Relaxed point defects in Tb2HfAl9 (P4/mmm)

Each is one defect in a periodic cell, named by the atoms that it adds and removes. Nearby atoms may have rearranged, and its site needn't be the most stable one. Unless it was free, the lattice is the bulk crystal's, which may come from another functional.

One interstitial H atom (Al18HHf2Tb4), relaxed in r2SCAN with the lattice free:
25
Lattice="-4.1797 -4.2014 0.0097 0 8.4028 -0.0195 0 -20.9779 -12.5516" pbc="T T T"
Hf -4.17 -21.015 -12.529
Hf -4.153 -16.813 -12.538
Al -2.072 -14.741 -12.505
Al -2.072 -12.618 -10.55
Al -4.165 -18.912 -10.529
Al -2.072 -16.81 -10.527
Al -4.158 -14.711 -10.539
Tb -4.169 -16.809 -8.418
Al -2.072 -14.712 -8.377
Tb -4.154 -12.607 -8.427
Al -2.072 -10.501 -8.407
Al -2.072 -12.541 -6.276
Al -4.148 -10.505 -6.283
Al -2.072 -8.438 -6.324
Al -4.175 -6.303 -6.293
Al -2.072 -6.176 -4.396
Al -2.072 -2.168 -4.17
Tb -4.09 -8.402 -4.101
Tb -0.053 0.001 -4.121
H -2.072 -7.688 -3.402
Al -2.072 -4.252 -1.998
Al -4.104 -2.122 -1.965
Al -0.039 -2.122 -1.965
Al -2.072 -0.206 -1.869
Al -2.072 2.061 -0.01
